Relaxed structures: Pnna BiTaO4(100) on Pna21 MgSiN2(120)

1 cell of BiTaO4(100) on 1 of MgSiN2(120), with [001] along [001]; the film is strained by +5.0% and +0.2% in the plane and −0.8% along its normal. The learned potential PET-MAD placed the film on the substrate, for up to three pairs of terminations. DFT then relaxed up to 6 Å on each side of the interface, with the rest of the substrate held and the rest of the film rigid, and the same atoms of each slab alone.

The interface (14 Bi, 28 Mg, 56 N, 56 O, 28 Si and 14 Ta atoms), relaxed in r2SCAN+rVV10:
196
Lattice="4.9739 0 0 0 12.3389 0 0 0 51.84" pbc="T T F"
N 3.157 0.711 6.516
N 2.899 9.668 6.709
Mg 4.883 6.845 6.849
Mg 4.889 9.928 6.849
N 3.173 3.982 6.88
Si 4.661 0.737 7.068
Si 4.768 3.778 7.122
N 2.875 6.804 7.057
N 0.399 2.252 7.487
Mg 2.466 11.441 7.504
Mg 2.424 2.225 7.569
N 0.701 5.089 7.577
Si 2.45 5.313 7.709
Si 2.456 8.383 7.69
N 0.426 11.732 7.788
N 0.693 8.348 7.937
N 3.179 8.498 9.307
N 2.852 5.16 9.427
Si 4.892 8.528 9.483
Si 4.906 11.593 9.504
Mg 4.954 2.258 9.618
Mg 4.963 5.429 9.586
N 3.19 11.806 9.564
N 2.855 2.281 9.735
N 0.39 10.07 10.194
N 0.701 0.533 10.379
Mg 2.477 6.977 10.42
Mg 2.49 10.062 10.418
Si 2.433 0.73 10.459
Si 2.424 3.819 10.46
N 0.393 7.195 10.535
N 0.692 3.832 10.682
N 3.18 4.025 12.006
N 2.87 0.667 12.166
Si 4.909 4.029 12.229
Si 4.909 7.111 12.224
Mg 4.971 0.889 12.275
N 3.18 7.307 12.329
Mg 4.971 10.129 12.252
N 2.87 10.126 12.499
N 0.383 5.571 12.941
N 0.694 8.39 13.111
Mg 2.485 2.469 13.165
Mg 2.485 5.568 13.189
Si 2.422 8.586 13.217
Si 2.422 11.668 13.211
N 0.383 2.691 13.275
N 0.694 11.672 13.434
N 3.18 11.878 14.754
N 2.87 8.52 14.914
Si 4.909 2.625 14.972
Mg 4.971 5.643 15
Mg 4.971 8.742 15.024
Si 4.909 11.882 14.977
N 3.18 2.821 15.077
N 2.87 5.64 15.247
N 0.383 1.085 15.689
Mg 2.485 1.082 15.937
N 0.694 3.904 15.859
Mg 2.485 10.322 15.913
Si 2.422 4.1 15.965
Si 2.422 7.182 15.96
N 0.383 10.544 16.023
N 0.694 7.186 16.182
N 3.18 7.391 17.502
Mg 4.971 1.157 17.748
N 2.87 4.034 17.662
Si 4.909 7.396 17.725
Si 4.909 10.477 17.72
Mg 4.971 4.256 17.772
N 3.18 10.674 17.825
N 2.87 1.154 17.995
N 0.383 8.938 18.437
N 0.694 11.756 18.607
Si 2.422 2.696 18.708
Mg 2.485 5.836 18.661
Mg 2.485 8.935 18.685
Si 2.422 11.953 18.713
N 0.383 6.058 18.771
N 0.694 2.7 18.93
N 3.188 2.9 20.236
N 2.864 11.855 20.403
Si 4.915 2.884 20.468
Si 4.921 5.976 20.501
Mg 4.958 8.946 20.521
Mg 4.96 12.077 20.503
N 3.184 6.183 20.604
N 2.856 8.982 20.749
N 0.385 4.434 21.197
Mg 2.478 1.322 21.369
N 0.39 1.53 21.449
Mg 2.485 4.405 21.387
N 0.692 7.223 21.482
Si 2.42 7.47 21.469
Si 2.394 10.532 21.455
N 0.666 10.497 21.631
N 3.148 10.733 22.994
Si 4.962 1.487 23.175
N 3.231 1.701 23.228
N 2.89 7.423 23.22
Si 4.89 10.798 23.162
Mg 0 4.473 23.299
N 2.941 4.518 23.486
Mg 4.951 7.673 23.591
N 0.482 12.291 23.812
N 0.743 2.784 23.948
Si 2.3 5.997 23.899
Mg 2.54 -0.001 24.117
Si 2.398 2.917 24.097
Mg 2.466 9.22 24.297
N 0.274 9.575 24.334
N 0.791 6.011 24.565
O 2.807 2.794 25.666
O 3.422 12.254 25.91
O 2.132 9.112 26.231
Bi 0.391 10.751 26.219
O 4.337 7.47 26.471
Bi 0.389 5.654 26.731
Ta 3.285 1.479 26.977
O 4.452 2.873 27.581
O 1.64 1.216 27.71
O 2.128 6.44 27.702
Ta 3.058 8.284 27.668
O 4.035 10.021 27.864
O 4.264 0.57 28.602
O 1.475 3.902 28.847
Ta 0.557 2.267 29.116
O 1.798 8.834 29.112
O 4.212 7.6 29.213
Bi 3.238 11.348 29.632
Bi 2.832 5.221 29.714
O 1.765 1.405 30.343
O 4.22 2.851 30.352
Ta 0.525 8.277 30.45
O 1.313 6.407 30.637
O 4.773 10.177 30.605
O 3.797 0.227 31.608
O 2.219 3.98 31.604
Ta 3.012 2.104 31.793
O 4.3 7.661 31.968
O 1.73 8.886 31.961
Bi 0.697 5.188 32.519
Bi 0.348 11.357 32.514
O 1.721 1.494 33.064
O 4.29 2.722 33.071
Ta 3.009 8.271 33.241
O 2.222 6.398 33.425
O 3.8 10.149 33.431
O 4.711 0.228 34.399
O 1.309 3.981 34.398
Ta 0.523 2.1 34.587
O 4.206 7.661 34.762
O 1.801 8.89 34.755
Bi 2.833 5.186 35.31
Bi 3.186 11.357 35.307
O 1.81 1.488 35.86
O 4.213 2.715 35.863
Ta 0.524 8.272 36.034
O 1.31 6.397 36.216
O 4.707 10.149 36.223
O 3.797 0.227 37.196
O 2.219 3.98 37.192
Ta 3.012 2.104 37.38
O 1.73 8.886 37.549
O 4.3 7.661 37.555
Bi 0.697 5.188 38.106
Bi 0.348 11.357 38.101
O 1.721 1.494 38.652
O 4.29 2.722 38.658
Ta 3.009 8.271 38.829
O 2.222 6.398 39.012
O 3.8 10.149 39.018
O 4.684 0.23 39.953
O 1.275 4 40.007
Ta 0.528 2.084 40.205
O 1.791 8.895 40.34
O 4.219 7.683 40.388
Bi 2.834 5.103 40.914
Bi 3.186 11.449 40.939
O 1.872 1.423 41.302
O 4.251 2.69 41.537
Ta 0.499 8.404 41.599
O 1.467 6.46 41.944
O 4.669 10.131 41.91
O 3.95 0.249 42.694
O 2.215 3.984 42.837
Ta 3.02 2.104 43.046
O 1.771 9.137 43.093
O 4.452 7.471 43.163
Bi 0.805 5.383 43.72
O 1.673 0.923 43.923
Bi 0.381 11.686 43.908
Ta 2.973 8.156 44.142
O 4.046 2.465 44.427
O 2.109 6.597 44.829
O 3.612 9.297 45.324

The strained slab of Pnna BiTaO4(100) alone (14 Bi, 56 O and 14 Ta atoms), relaxed in r2SCAN+rVV10:
84
Lattice="4.9739 0 0 0 12.3389 0 0 0 33.6" pbc="T T F"
O 2.404 3.126 6.81
O 3.904 0.422 7.279
O 1.968 8.676 7.702
Ta 3.051 1.982 7.978
Bi 0.648 5.462 8.229
O 4.326 7.047 8.219
Bi 0.236 11.554 8.399
O 1.565 1.289 8.953
O 4.25 2.98 9.019
Ta 2.989 8.254 9.068
O 3.814 10.142 9.292
O 2.038 6.42 9.428
O 4.53 0.306 10.158
O 1.364 3.946 10.187
Ta 0.539 2.218 10.514
O 1.776 8.864 10.584
O 4.145 7.589 10.817
Bi 2.829 5.275 11.175
Bi 3.177 11.254 11.2
O 1.792 1.501 11.724
O 4.226 2.726 11.772
Ta 0.516 8.248 11.911
O 4.745 10.166 12.102
O 1.328 6.39 12.153
O 3.794 0.222 13.097
O 2.216 3.975 13.093
Ta 3.01 2.1 13.281
O 1.727 8.881 13.45
O 4.297 7.656 13.456
Bi 0.694 5.183 14.007
Bi 0.345 11.352 14.002
O 1.718 1.489 14.553
O 4.288 2.717 14.559
Ta 3.007 8.267 14.73
O 2.22 6.393 14.913
O 3.797 10.144 14.919
O 4.709 0.223 15.887
O 1.306 3.976 15.886
Ta 0.52 2.095 16.075
O 1.799 8.885 16.244
O 4.203 7.656 16.251
Bi 2.83 5.181 16.798
Bi 3.183 11.352 16.796
O 1.807 1.483 17.348
O 4.21 2.711 17.352
Ta 0.521 8.267 17.522
O 1.308 6.392 17.704
O 4.705 10.144 17.712
O 3.794 0.222 18.684
O 2.216 3.975 18.68
Ta 3.01 2.1 18.869
O 4.297 7.656 19.044
O 1.727 8.881 19.037
Bi 0.694 5.183 19.595
Bi 0.345 11.352 19.59
O 1.718 1.489 20.14
O 4.288 2.717 20.147
Ta 3.007 8.267 20.317
O 2.22 6.393 20.501
O 3.797 10.144 20.506
O 4.681 0.225 21.441
O 1.272 3.995 21.496
Ta 0.525 2.079 21.694
O 1.788 8.89 21.829
O 4.216 7.678 21.876
Bi 2.831 5.098 22.403
Bi 3.183 11.444 22.427
O 1.869 1.418 22.79
O 4.248 2.685 23.026
Ta 0.497 8.399 23.087
O 1.464 6.456 23.433
O 4.666 10.126 23.399
O 3.947 0.244 24.182
O 2.212 3.979 24.326
Ta 3.017 2.099 24.534
O 1.768 9.133 24.581
O 4.449 7.466 24.651
Bi 0.802 5.378 25.209
O 1.671 0.918 25.411
Bi 0.379 11.681 25.396
Ta 2.97 8.151 25.63
O 4.043 2.46 25.916
O 2.107 6.592 26.318
O 3.609 9.292 26.812
